Relaxed structures from a DFT study of interstitial N at the basal ⟨a⟩ edge dislocation in Ru (P63/mmc)

They can include metastable forms and reference structures, such as a clean host or a free molecule. Learned potentials proposed many of the starting structures, and made any amorphous part.

The defect in the dipole's cell (NRu744), relaxed in PBEsol with the first 498 atoms held:
745
Lattice="41.8698 0 0 0.0729 25.5336 2.3305 0 0 9.3219" pbc="T T T"
Ru 9.901 5.577 0.554
Ru 4.471 1.298 0.74
Ru 15.733 1.311 0.733
Ru 7.262 1.406 0.698
Ru 10.095 1.443 0.69
Ru 12.938 1.419 0.696
Ru 4.173 5.471 0.749
Ru 16.022 5.474 0.738
Ru 7.103 5.578 0.681
Ru 13.245 5.621 0.669
Ru 37.989 0.869 0.803
Ru 21.319 1.009 0.784
Ru 40.768 1.008 0.784
Ru 1.676 1.15 0.764
Ru 18.534 1.159 0.763
Ru 29.698 4.915 0.788
Ru 32.416 4.92 0.789
Ru 26.981 4.971 0.786
Ru 35.134 4.976 0.785
Ru 24.264 5.072 0.781
Ru 37.849 5.077 0.781
Ru 21.541 5.201 0.775
Ru 40.57 5.202 0.775
Ru 1.43 5.335 0.768
Ru 18.815 5.339 0.767
Ru 8.628 3.496 1.405
Ru 11.547 3.532 1.365
Ru 0.19 3.17 1.537
Ru 20.036 3.173 1.536
Ru 2.963 3.311 1.514
Ru 17.249 3.324 1.504
Ru 5.788 3.47 1.456
Ru 14.428 3.473 1.461
Ru 31.063 7.032 1.546
Ru 25.691 7.139 1.548
Ru 28.376 7.061 1.546
Ru 33.751 7.065 1.547
Ru 36.436 7.144 1.549
Ru 38.963 11.541 1.546
Ru 36.548 2.911 1.566
Ru 22.799 3.031 1.552
Ru 39.3 3.033 1.553
Ru 23.013 7.254 1.551
Ru 39.115 7.257 1.551
Ru 20.35 7.39 1.56
Ru 41.782 7.389 1.557
Ru 2.553 7.53 1.575
Ru 17.712 7.539 1.58
Ru 5.15 7.698 1.622
Ru 15.136 7.723 1.636
Ru 20.576 11.691 1.563
Ru 41.578 11.687 1.561
Ru 2.316 11.837 1.58
Ru 17.971 11.848 1.583
Ru 4.92 11.984 1.602
Ru 15.368 11.998 1.605
Ru 7.533 12.089 1.621
Ru 10.146 12.115 1.636
Ru 12.755 12.094 1.623
Ru 41.43 16 1.55
Ru 2.19 16.139 1.56
Ru 18.112 16.15 1.561
Ru 4.835 16.262 1.568
Ru 7.493 16.35 1.574
Ru 15.468 16.273 1.569
Ru 10.153 16.38 1.577
Ru 12.812 16.356 1.575
Ru 7.663 7.888 1.708
Ru 12.62 7.874 1.74
Ru 10.159 7.818 1.769
Ru 11.422 5.6 2.842
Ru 8.68 5.588 2.918
Ru 8.665 1.425 3.028
Ru 11.523 1.447 3.008
Ru 14.332 1.374 3.049
Ru 5.598 5.536 3.048
Ru 39.378 0.937 3.123
Ru 0.287 1.079 3.105
Ru 19.927 1.083 3.104
Ru 3.072 1.224 3.084
Ru 17.135 1.235 3.081
Ru 5.876 1.366 3.051
Ru 28.34 4.937 3.118
Ru 31.057 4.91 3.119
Ru 33.775 4.941 3.117
Ru 25.622 5.018 3.114
Ru 36.492 5.023 3.114
Ru 22.904 5.135 3.109
Ru 39.209 5.138 3.109
Ru 0.062 5.268 3.103
Ru 20.179 5.269 3.102
Ru 2.804 5.402 3.094
Ru 17.424 5.408 3.087
Ru 14.637 5.551 3.055
Ru 33.728 9.185 3.083
Ru 25.753 9.265 3.088
Ru 36.386 9.271 3.089
Ru 23.11 9.389 3.096
Ru 39.031 9.393 3.096
Ru 20.483 9.535 3.108
Ru 41.662 9.532 3.106
Ru 2.405 9.682 3.123
Ru 17.877 9.694 3.126
Ru 38.906 13.695 3.076
Ru 41.514 13.845 3.095
Ru 2.259 13.991 3.11
Ru 18.035 14.002 3.112
Ru 4.883 14.128 3.126
Ru 15.413 14.139 3.127
Ru 7.516 14.218 3.138
Ru 12.781 14.225 3.141
Ru 10.149 14.255 3.145
Ru 41.309 18.143 3.099
Ru 2.106 18.274 3.105
Ru 18.208 18.285 3.106
Ru 4.784 18.389 3.108
Ru 15.529 18.399 3.109
Ru 7.47 18.469 3.11
Ru 10.157 18.503 3.111
Ru 12.845 18.476 3.11
Ru 41.029 22.362 3.119
Ru 1.918 22.499 3.104
Ru 18.419 22.509 3.104
Ru 4.67 22.621 3.091
Ru 15.664 22.633 3.09
Ru 7.418 22.709 3.08
Ru 10.166 22.745 3.076
Ru 12.916 22.717 3.08
Ru 4.992 9.849 3.151
Ru 15.295 9.866 3.158
Ru 7.577 9.971 3.202
Ru 10.145 9.992 3.228
Ru 12.716 9.982 3.209
Ru 10.095 3.496 3.707
Ru 12.965 3.523 3.729
Ru 4.374 3.387 3.818
Ru 15.847 3.402 3.819
Ru 7.219 3.535 3.766
Ru 6.004 24.78 3.836
Ru 14.339 24.794 3.835
Ru 8.776 24.852 3.818
Ru 11.563 24.857 3.816
Ru 35.174 2.863 3.902
Ru 24.178 2.965 3.89
Ru 37.924 2.969 3.89
Ru 21.42 3.101 3.875
Ru 40.679 3.101 3.876
Ru 1.574 3.241 3.858
Ru 18.645 3.248 3.851
Ru 29.719 7.038 3.877
Ru 32.407 7.041 3.877
Ru 27.032 7.095 3.877
Ru 35.094 7.098 3.878
Ru 24.351 7.192 3.88
Ru 37.776 7.198 3.88
Ru 21.679 7.32 3.885
Ru 40.451 7.322 3.884
Ru 1.236 7.458 3.894
Ru 19.028 7.463 3.896
Ru 3.858 7.61 3.922
Ru 16.419 7.627 3.931
Ru 37.652 11.47 3.869
Ru 21.881 11.614 3.884
Ru 40.271 11.614 3.884
Ru 1.012 11.762 3.901
Ru 19.273 11.769 3.903
Ru 3.618 11.914 3.922
Ru 16.671 11.926 3.925
Ru 6.225 12.043 3.942
Ru 14.065 12.057 3.946
Ru 40.121 15.926 3.873
Ru 0.873 16.07 3.886
Ru 19.427 16.079 3.886
Ru 3.511 16.205 3.895
Ru 16.792 16.215 3.895
Ru 6.163 16.311 3.901
Ru 14.141 16.321 3.902
Ru 8.823 16.374 3.906
Ru 11.482 16.376 3.906
Ru 0.649 20.329 3.881
Ru 3.369 20.455 3.876
Ru 16.955 20.466 3.876
Ru 6.086 20.557 3.871
Ru 8.803 20.618 3.868
Ru 11.521 20.618 3.868
Ru 14.239 20.567 3.871
Ru 39.541 24.381 3.892
Ru 0.451 24.524 3.873
Ru 19.899 24.53 3.872
Ru 3.228 24.663 3.855
Ru 17.116 24.674 3.852
Ru 6.408 7.809 3.983
Ru 13.884 7.835 4.021
Ru 8.841 12.116 3.961
Ru 11.449 12.112 3.962
Ru 8.9 7.882 4.086
Ru 11.399 7.853 4.086
Ru 10.269 5.571 5.209
Ru 13.051 5.58 5.301
Ru 21.319 1.009 5.445
Ru 40.768 1.008 5.445
Ru 1.677 1.151 5.426
Ru 18.533 1.158 5.423
Ru 4.471 1.296 5.399
Ru 15.732 1.314 5.398
Ru 7.263 1.408 5.362
Ru 10.099 1.441 5.35
Ru 12.938 1.415 5.354
Ru 29.699 4.918 5.45
Ru 32.417 4.917 5.449
Ru 26.981 4.971 5.446
Ru 35.133 4.976 5.447
Ru 24.264 5.072 5.442
Ru 37.85 5.078 5.442
Ru 21.542 5.2 5.436
Ru 40.57 5.203 5.437
Ru 1.424 5.335 5.429
Ru 18.805 5.34 5.428
Ru 4.2 5.466 5.408
Ru 16.055 5.485 5.403
Ru 6.974 5.611 5.356
Ru 35.058 9.222 5.416
Ru 24.429 9.324 5.422
Ru 37.711 9.328 5.423
Ru 21.794 9.461 5.431
Ru 40.349 9.462 5.431
Ru 1.101 9.605 5.444
Ru 19.177 9.613 5.447
Ru 40.21 13.77 5.416
Ru 0.951 13.918 5.433
Ru 19.341 13.926 5.434
Ru 3.57 14.062 5.449
Ru 0.77 18.21 5.434
Ru 3.444 18.335 5.437
Ru 16.87 18.346 5.438
Ru 6.126 18.435 5.439
Ru 14.188 18.442 5.44
Ru 8.813 18.493 5.441
Ru 11.502 18.498 5.441
Ru 0.54 22.431 5.442
Ru 3.295 22.563 5.428
Ru 17.041 22.574 5.428
Ru 6.044 22.671 5.416
Ru 8.793 22.734 5.408
Ru 11.54 22.739 5.406
Ru 14.29 22.681 5.415
Ru 37.99 0.869 5.463
Ru 3.703 9.761 5.466
Ru 16.585 9.782 5.469
Ru 6.28 9.925 5.505
Ru 14.003 9.938 5.516
Ru 16.725 14.076 5.45
Ru 6.198 14.183 5.463
Ru 8.833 14.246 5.474
Ru 14.098 14.19 5.466
Ru 11.465 14.251 5.474
Ru 8.864 9.995 5.552
Ru 11.425 9.997 5.553
Ru 8.654 3.524 6.037
Ru 5.778 3.46 6.131
Ru 11.563 3.492 6.06
Ru 14.411 3.491 6.104
Ru 10.173 24.868 6.145
Ru 36.549 2.911 6.227
Ru 22.8 3.03 6.213
Ru 39.301 3.033 6.214
Ru 0.189 3.17 6.199
Ru 20.034 3.174 6.195
Ru 2.968 3.313 6.171
Ru 17.253 3.323 6.17
Ru 31.063 7.032 6.207
Ru 25.691 7.139 6.209
Ru 28.375 7.061 6.207
Ru 33.75 7.065 6.208
Ru 36.436 7.144 6.209
Ru 23.013 7.254 6.212
Ru 39.115 7.258 6.212
Ru 20.35 7.39 6.219
Ru 41.782 7.389 6.219
Ru 2.556 7.528 6.234
Ru 17.717 7.541 6.242
Ru 38.963 11.541 6.207
Ru 20.576 11.691 6.224
Ru 41.578 11.687 6.222
Ru 2.316 11.837 6.241
Ru 17.971 11.849 6.244
Ru 41.43 15.999 6.211
Ru 2.19 16.139 6.221
Ru 18.112 16.15 6.222
Ru 4.835 16.262 6.229
Ru 7.493 16.349 6.235
Ru 15.468 16.273 6.23
Ru 10.152 16.38 6.238
Ru 12.812 16.356 6.235
Ru 41.158 20.264 6.215
Ru 2.01 20.394 6.209
Ru 18.316 20.404 6.209
Ru 4.727 20.509 6.204
Ru 15.597 20.52 6.204
Ru 7.445 20.594 6.2
Ru 10.162 20.626 6.198
Ru 12.879 20.6 6.2
Ru 40.931 24.453 6.213
Ru 1.84 24.595 6.194
Ru 18.507 24.604 6.193
Ru 4.617 24.726 6.174
Ru 15.727 24.736 6.174
Ru 7.388 24.823 6.159
Ru 12.949 24.831 6.153
Ru 5.148 7.696 6.282
Ru 15.139 7.734 6.302
Ru 4.92 11.984 6.263
Ru 15.369 11.998 6.266
Ru 7.533 12.088 6.28
Ru 10.145 12.115 6.297
Ru 12.755 12.094 6.286
Ru 10.139 7.82 6.431
Ru 7.669 7.877 6.381
Ru 12.633 7.89 6.387
Ru 8.727 5.606 7.514
Ru 11.46 5.591 7.553
Ru 3.073 1.223 7.745
Ru 17.135 1.237 7.741
Ru 5.872 1.363 7.715
Ru 8.673 1.441 7.674
Ru 11.529 1.432 7.689
Ru 14.325 1.382 7.705
Ru 5.578 5.539 7.727
Ru 14.614 5.551 7.693
Ru 33.728 9.184 7.744
Ru 25.753 9.266 7.749
Ru 38.906 13.695 7.737
Ru 7.418 22.709 7.742
Ru 10.167 22.744 7.737
Ru 12.915 22.716 7.74
Ru 39.378 0.937 7.785
Ru 0.286 1.079 7.766
Ru 19.926 1.083 7.765
Ru 28.34 4.937 7.779
Ru 31.057 4.91 7.78
Ru 33.775 4.941 7.779
Ru 25.622 5.018 7.775
Ru 36.492 5.023 7.775
Ru 22.904 5.135 7.77
Ru 39.209 5.138 7.77
Ru 0.06 5.268 7.764
Ru 20.178 5.269 7.763
Ru 2.807 5.401 7.752
Ru 17.427 5.41 7.752
Ru 36.386 9.271 7.75
Ru 23.109 9.389 7.757
Ru 39.031 9.393 7.757
Ru 20.483 9.535 7.768
Ru 41.662 9.532 7.768
Ru 2.405 9.682 7.783
Ru 17.878 9.694 7.788
Ru 4.992 9.846 7.812
Ru 15.296 9.871 7.82
Ru 41.515 13.844 7.756
Ru 2.259 13.991 7.771
Ru 18.035 14.002 7.772
Ru 4.883 14.127 7.786
Ru 15.413 14.14 7.789
Ru 7.516 14.219 7.8
Ru 12.781 14.225 7.801
Ru 10.149 14.255 7.806
Ru 41.309 18.143 7.761
Ru 2.105 18.275 7.767
Ru 18.207 18.285 7.767
Ru 4.785 18.389 7.769
Ru 15.53 18.399 7.77
Ru 7.469 18.47 7.771
Ru 10.158 18.503 7.772
Ru 12.845 18.476 7.771
Ru 41.028 22.362 7.781
Ru 1.919 22.499 7.765
Ru 18.419 22.508 7.765
Ru 4.671 22.622 7.751
Ru 15.664 22.633 7.752
Ru 7.572 9.978 7.861
Ru 10.147 9.992 7.889
Ru 12.711 9.979 7.872
Ru 7.233 3.523 8.403
Ru 10.09 3.501 8.373
Ru 12.978 3.547 8.415
Ru 21.419 3.101 8.536
Ru 40.678 3.101 8.538
Ru 1.576 3.241 8.517
Ru 18.647 3.249 8.515
Ru 4.365 3.387 8.488
Ru 15.836 3.402 8.469
Ru 29.719 7.039 8.538
Ru 32.407 7.04 8.538
Ru 27.032 7.094 8.539
Ru 35.094 7.1 8.539
Ru 24.351 7.193 8.541
Ru 37.776 7.197 8.541
Ru 21.679 7.32 8.545
Ru 40.451 7.322 8.545
Ru 37.652 11.469 8.53
Ru 21.881 11.613 8.545
Ru 40.271 11.614 8.545
Ru 40.12 15.926 8.534
Ru 0.873 16.071 8.547
Ru 19.428 16.078 8.547
Ru 0.649 20.33 8.542
Ru 3.37 20.455 8.537
Ru 16.956 20.466 8.537
Ru 6.086 20.557 8.532
Ru 8.803 20.615 8.529
Ru 11.521 20.622 8.529
Ru 14.238 20.566 8.532
Ru 0.45 24.524 8.534
Ru 19.899 24.531 8.533
Ru 3.229 24.663 8.515
Ru 17.116 24.675 8.513
Ru 6.003 24.781 8.498
Ru 8.778 24.85 8.479
Ru 14.338 24.793 8.495
Ru 11.565 24.858 8.479
Ru 35.175 2.863 8.563
Ru 24.178 2.964 8.551
Ru 37.923 2.969 8.551
Ru 1.237 7.458 8.554
Ru 19.03 7.463 8.559
Ru 3.858 7.607 8.583
Ru 16.42 7.631 8.595
Ru 1.012 11.762 8.562
Ru 19.273 11.769 8.564
Ru 3.618 11.912 8.583
Ru 16.671 11.928 8.587
Ru 6.224 12.047 8.604
Ru 8.841 12.112 8.62
Ru 11.449 12.118 8.625
Ru 14.064 12.053 8.607
Ru 3.511 16.204 8.556
Ru 16.792 16.216 8.557
Ru 6.163 16.312 8.562
Ru 14.141 16.32 8.564
Ru 8.823 16.373 8.567
Ru 11.483 16.377 8.567
Ru 39.541 24.382 8.554
Ru 6.411 7.811 8.66
Ru 13.888 7.837 8.66
Ru 8.905 7.877 8.739
Ru 11.405 7.865 8.753
Ru 35.058 9.221 10.077
Ru 24.429 9.323 10.083
Ru 37.71 9.328 10.084
Ru 21.794 9.461 10.093
Ru 40.349 9.461 10.092
Ru 1.102 9.605 10.105
Ru 19.177 9.613 10.107
Ru 3.701 9.763 10.126
Ru 16.581 9.779 10.133
Ru 40.21 13.77 10.077
Ru 0.951 13.918 10.094
Ru 19.341 13.926 10.095
Ru 3.57 14.063 10.11
Ru 16.725 14.075 10.112
Ru 6.198 14.181 10.124
Ru 8.833 14.248 10.134
Ru 11.465 14.249 10.136
Ru 14.098 14.192 10.126
Ru 0.77 18.21 10.094
Ru 3.444 18.335 10.098
Ru 16.87 18.346 10.099
Ru 6.126 18.434 10.101
Ru 14.188 18.444 10.101
Ru 8.813 18.495 10.102
Ru 11.502 18.497 10.102
Ru 0.54 22.431 10.102
Ru 3.295 22.563 10.089
Ru 17.041 22.575 10.089
Ru 6.044 22.671 10.077
Ru 8.793 22.735 10.068
Ru 11.541 22.739 10.069
Ru 14.289 22.68 10.076
Ru 6.283 9.923 10.167
Ru 14.004 9.938 10.177
Ru 8.863 10.001 10.21
Ru 11.424 9.991 10.218
Ru 4.617 24.724 10.837
Ru 15.725 24.739 10.833
Ru 7.392 24.823 10.816
Ru 12.953 24.833 10.817
Ru 10.167 24.869 10.807
Ru 41.159 20.264 10.876
Ru 2.01 20.394 10.87
Ru 18.316 20.404 10.87
Ru 4.728 20.509 10.865
Ru 15.597 20.52 10.865
Ru 7.445 20.593 10.861
Ru 10.162 20.626 10.859
Ru 12.88 20.6 10.861
Ru 40.932 24.453 10.874
Ru 1.84 24.595 10.855
Ru 18.506 24.604 10.854
Ru 26.887 0.736 0.81
Ru 29.664 0.666 0.828
Ru 32.441 0.68 0.826
Ru 35.222 0.762 0.814
Ru 24.102 0.866 0.8
Ru 28.436 11.302 1.524
Ru 31.071 11.269 1.52
Ru 33.708 11.312 1.525
Ru 25.805 11.394 1.535
Ru 36.339 11.408 1.535
Ru 23.184 11.536 1.548
Ru 28.491 15.536 1.468
Ru 31.07 15.512 1.456
Ru 33.643 15.556 1.487
Ru 25.914 15.663 1.513
Ru 36.224 15.695 1.52
Ru 23.337 15.844 1.537
Ru 38.813 15.852 1.538
Ru 28.307 2.814 1.573
Ru 31.052 2.787 1.577
Ru 33.8 2.827 1.571
Ru 25.558 2.903 1.562
Ru 20.734 16.003 1.552
Ru 28.585 17.651 2.936
Ru 31.034 17.659 2.921
Ru 28.458 13.431 3.046
Ru 31.073 13.405 3.039
Ru 33.689 13.439 3.05
Ru 33.533 17.666 2.979
Ru 26.073 17.822 3.031
Ru 28.275 0.69 3.149
Ru 25.492 0.803 3.137
Ru 36.609 0.815 3.138
Ru 22.711 0.937 3.122
Ru 28.408 9.177 3.085
Ru 31.068 9.151 3.084
Ru 25.847 13.536 3.06
Ru 36.298 13.556 3.064
Ru 23.248 13.689 3.078
Ru 20.644 13.847 3.096
Ru 36.058 17.855 3.057
Ru 23.499 18 3.081
Ru 38.664 18.002 3.089
Ru 20.866 18.149 3.098
Ru 23.958 22.219 3.143
Ru 38.267 22.225 3.138
Ru 21.178 22.368 3.117
Ru 31.052 0.659 3.157
Ru 33.836 0.72 3.151
Ru 32.639 22.028 3.226
Ru 26.769 22.063 3.169
Ru 35.475 22.086 3.17
Ru 29.692 21.966 3.278
Ru 29.754 11.274 3.85
Ru 29.784 15.518 3.783
Ru 32.357 15.521 3.798
Ru 27.205 15.594 3.818
Ru 34.93 15.625 3.834
Ru 29.68 2.787 3.906
Ru 32.425 2.799 3.904
Ru 26.933 2.852 3.898
Ru 27.12 11.338 3.858
Ru 32.388 11.282 3.851
Ru 35.025 11.353 3.86
Ru 24.494 11.461 3.87
Ru 24.633 15.759 3.855
Ru 37.514 15.777 3.861
Ru 22.04 15.926 3.875
Ru 34.226 19.965 3.943
Ru 25.165 20.061 3.911
Ru 37.065 20.069 3.907
Ru 22.394 20.201 3.887
Ru 39.799 20.195 3.889
Ru 19.674 20.339 3.881
Ru 28.29 24.102 3.938
Ru 33.974 24.146 3.932
Ru 25.483 24.234 3.908
Ru 36.761 24.247 3.911
Ru 22.682 24.382 3.89
Ru 27.924 19.908 3.966
Ru 31.14 24.064 3.955
Ru 31.423 19.917 4.067
Ru 29.812 17.62 5.236
Ru 32.276 17.641 5.283
Ru 27.322 17.696 5.335
Ru 27.078 9.213 5.418
Ru 29.738 9.153 5.415
Ru 32.399 9.16 5.415
Ru 29.767 13.395 5.369
Ru 32.38 13.414 5.374
Ru 27.152 13.475 5.382
Ru 34.995 13.491 5.385
Ru 24.547 13.608 5.398
Ru 37.6 13.625 5.401
Ru 21.947 13.769 5.417
Ru 34.786 17.757 5.354
Ru 24.79 17.908 5.391
Ru 37.353 17.935 5.407
Ru 22.184 18.077 5.422
Ru 39.983 18.072 5.426
Ru 19.538 18.218 5.433
Ru 19.796 22.439 5.442
Ru 26.888 0.739 5.479
Ru 29.661 0.663 5.485
Ru 32.444 0.684 5.49
Ru 35.221 0.761 5.477
Ru 24.102 0.867 5.461
Ru 28.158 22.011 5.524
Ru 34.058 22.053 5.525
Ru 25.371 22.151 5.491
Ru 36.88 22.155 5.486
Ru 22.559 22.293 5.458
Ru 39.654 22.294 5.456
Ru 31.241 21.996 5.576
Ru 28.498 15.546 6.121
Ru 31.066 15.519 6.11
Ru 33.644 15.555 6.146
Ru 28.308 2.812 6.234
Ru 31.051 2.786 6.236
Ru 33.8 2.827 6.234
Ru 25.558 2.903 6.225
Ru 28.436 11.301 6.183
Ru 31.071 11.271 6.18
Ru 33.707 11.308 6.185
Ru 25.805 11.393 6.194
Ru 36.339 11.409 6.196
Ru 23.185 11.536 6.208
Ru 25.917 15.663 6.171
Ru 36.22 15.701 6.178
Ru 23.337 15.844 6.196
Ru 38.813 15.852 6.199
Ru 20.734 16.003 6.213
Ru 29.663 20.028 6.161
Ru 23.779 20.132 6.224
Ru 38.442 20.132 6.226
Ru 21.031 20.27 6.216
Ru 24.08 24.309 6.228
Ru 38.158 24.315 6.23
Ru 21.288 24.458 6.211
Ru 32.889 19.914 6.327
Ru 26.537 19.985 6.254
Ru 35.649 20.015 6.251
Ru 29.711 24.055 6.272
Ru 32.573 24.116 6.278
Ru 26.882 24.176 6.259
Ru 35.368 24.191 6.255
Ru 28.548 17.614 7.608
Ru 31.064 17.61 7.587
Ru 28.407 9.179 7.746
Ru 31.068 9.151 7.744
Ru 28.457 13.427 7.704
Ru 31.073 13.394 7.698
Ru 33.687 13.443 7.71
Ru 25.847 13.534 7.72
Ru 36.299 13.552 7.722
Ru 23.247 13.688 7.738
Ru 33.534 17.662 7.653
Ru 26.067 17.806 7.694
Ru 36.065 17.85 7.715
Ru 23.49 17.996 7.739
Ru 38.664 18.004 7.748
Ru 28.278 0.691 7.812
Ru 31.051 0.659 7.819
Ru 33.833 0.718 7.813
Ru 25.496 0.8 7.8
Ru 36.608 0.814 7.799
Ru 22.711 0.937 7.782
Ru 20.644 13.847 7.756
Ru 20.865 18.149 7.76
Ru 26.762 22.058 7.848
Ru 35.471 22.09 7.839
Ru 23.955 22.222 7.799
Ru 38.271 22.224 7.798
Ru 21.177 22.368 7.78
N 29.722 19.25 7.927
Ru 29.694 22.003 7.9
Ru 32.655 22.004 7.88
Ru 29.784 15.497 8.45
Ru 27.12 11.337 8.519
Ru 29.753 11.27 8.512
Ru 32.389 11.28 8.512
Ru 35.024 11.352 8.52
Ru 24.493 11.46 8.531
Ru 32.352 15.522 8.454
Ru 27.202 15.581 8.481
Ru 34.934 15.617 8.495
Ru 24.628 15.754 8.518
Ru 37.515 15.776 8.521
Ru 22.039 15.924 8.536
Ru 22.4 20.201 8.547
Ru 19.672 20.339 8.543
Ru 29.68 2.789 8.567
Ru 32.424 2.801 8.567
Ru 26.934 2.853 8.559
Ru 34.247 19.948 8.628
Ru 25.132 20.054 8.566
Ru 37.061 20.068 8.563
Ru 39.801 20.196 8.551
Ru 28.297 24.089 8.607
Ru 31.141 24.076 8.602
Ru 33.971 24.135 8.6
Ru 25.482 24.23 8.572
Ru 36.761 24.248 8.572
Ru 22.683 24.383 8.55
Ru 27.979 19.952 8.655
Ru 31.387 19.956 8.742
Ru 32.301 17.611 9.946
Ru 29.765 13.398 10.032
Ru 32.38 13.405 10.034
Ru 27.15 13.462 10.045
Ru 34.995 13.49 10.047
Ru 29.799 17.597 9.971
Ru 27.31 17.68 9.994
Ru 34.795 17.744 10.016
Ru 27.079 9.212 10.079
Ru 29.738 9.156 10.076
Ru 32.399 9.159 10.075
Ru 24.545 13.607 10.059
Ru 37.601 13.623 10.062
Ru 21.946 13.768 10.078
Ru 24.786 17.91 10.053
Ru 37.359 17.931 10.066
Ru 22.183 18.076 10.084
Ru 39.983 18.072 10.088
Ru 19.538 18.218 10.094
Ru 25.352 22.143 10.145
Ru 36.874 22.158 10.143
Ru 22.569 22.294 10.121
Ru 39.653 22.292 10.119
Ru 19.795 22.44 10.102
Ru 28.265 21.979 10.226
Ru 31.168 22.017 10.234
Ru 34.055 22.029 10.196
Ru 26.556 19.981 10.908
Ru 35.687 20 10.911
Ru 23.779 20.13 10.886
Ru 38.427 20.132 10.886
Ru 21.033 20.271 10.876
Ru 32.561 24.1 10.933
Ru 26.897 24.15 10.91
Ru 35.368 24.186 10.914
Ru 24.079 24.308 10.891
Ru 38.155 24.316 10.892
Ru 21.29 24.457 10.871
Ru 32.658 19.954 11.007
Ru 29.712 24.065 10.953
Ru 29.906 19.908 11.124
